Relaxed point defects in SrTaO3 (Pm-3m)

Each is one defect in a periodic cell, named by the atoms that it adds and removes. Nearby atoms may have rearranged, and its site needn't be the most stable one. Unless it was free, the lattice is the bulk crystal's, which may come from another functional.

One O vacancy (O35Sr12Ta12), relaxed in r2SCAN:
59
Lattice="4.0315 8.063 4.0315 4.0315 4.0315 -8.063 -8.063 4.0315 4.0315" pbc="T T T"
Sr 2.016 6.047 -6.047
O 2.019 4.119 -4.123
O 2.06 8.064 -4.057
O -0.147 6.033 -4.023
O 4.093 6.064 -4.028
Ta -3.397 8.066 -4.027
Ta -0.635 8.06 -4.036
Ta 4.013 8.071 -4.023
O 4.031 10.079 -4.031
Sr 1.894 6.152 -2.124
Sr 1.911 9.99 -2.095
Sr 6.162 10.197 -2.126
O 0 4.031 -2.016
O -3.865 8.058 -2.005
O -0.112 8.06 -1.998
O 3.975 8.055 -2.015
Sr -2.017 10.164 -1.954
O 0 12.094 -2.016
O 3.99 12.093 -2.028
Sr -2.013 5.97 -1.936
O 0.147 2.03 -0.009
Ta 0.021 4.03 0.018
O 2.009 4.161 0.012
O -4.031 6.047 0
O -0.041 6.039 -0.004
Ta -4.011 8.071 -0.009
Ta -0.02 8.055 0.01
O 2.016 8.063 0
Ta 4.051 8.071 -0.01
O -0.047 10.081 -0.003
O 4.072 10.087 0.004
O 2.023 11.965 -0.012
Ta 0.033 12.092 0.016
Ta 4.01 12.096 -0.018
O 0.142 14.096 0.002
O -2.019 3.944 0.092
O -2.014 8.055 0.142
O -1.999 12.185 0.066
Sr -6.05 6.125 1.936
O -4.198 4.036 2.005
O 0.042 4.033 2.028
O -4.095 8.071 2.005
O 0.056 8.071 2.015
O 4.143 8.066 1.998
Sr -2.016 10.079 2.016
O 0.064 12.087 2.027
Sr -2.131 5.929 2.126
Sr 2.12 6.136 2.095
Sr 2.137 9.974 2.124
O -2.017 12.103 3.889
O -4.173 6.061 4.029
O -2.032 7.972 3.965
Ta -4.065 8.065 4.016
Ta 0.019 8.055 4.023
O -3.984 10.076 4.034
O -0.061 10.062 4.028
Ta -0.021 12.086 4.041
O 1.971 8.062 4.057
Sr -2.015 9.993 5.986
